Relaxed crystal structures

Rb2NiI4 (P4/mmm), relaxed in r2SCAN+rVV10:
{"group": "P4/mmm", "cell": {"a": 7.995, "c": 4.754}, "sites": [["Rb", "2e", 0, 0.5, 0.5], ["Ni", "1a", 0, 0, 0], ["I", "4j", 0.225, 0.225, 0]]}

Rb2OsO4 (I4/mmm), relaxed in r2SCAN+rVV10:
{"group": "I4/mmm", "cell": {"a": 3.888, "c": 14.066}, "sites": [["Rb", "4e", 0, 0, 0.3418], ["Os", "2a", 0, 0, 0], ["O", "4c", 0, 0.5, 0], ["O", "4e", 0, 0, 0.1327]]}

Rb4N5(N3)I2 (Amm2), relaxed in r2SCAN+rVV10:
{"group": "Amm2", "cell": {"a": 8.967, "b": 8.716, "c": 8.586}, "sites": [["Rb", "8f", 0.2527, 0.2485, 0], ["N", "2a", 0, 0, 0.108], ["N", "2a", 0, 0, 0.7342], ["N", "4c", 0.0734, 0, 0.3442], ["N", "4c", 0.1186, 0, 0.1981], ["N", "4d", 0, 0.1353, 0.7345], ["I", "2b", 0.5, 0, 0.263], ["I", "2b", 0.5, 0, 0.7546]]}

Rb4N5(N3)Br2 (Amm2), relaxed in r2SCAN+rVV10:
{"group": "Amm2", "cell": {"a": 8.694, "b": 8.466, "c": 8.282}, "sites": [["Rb", "8f", 0.2676, 0.2477, 0], ["N", "2a", 0, 0, 0.1083], ["N", "2a", 0, 0, 0.7354], ["N", "4c", 0.0756, 0, 0.3531], ["N", "4c", 0.1221, 0, 0.2017], ["N", "4d", 0, 0.1392, 0.7357], ["Br", "2b", 0.5, 0, 0.2651], ["Br", "2b", 0.5, 0, 0.7542]]}
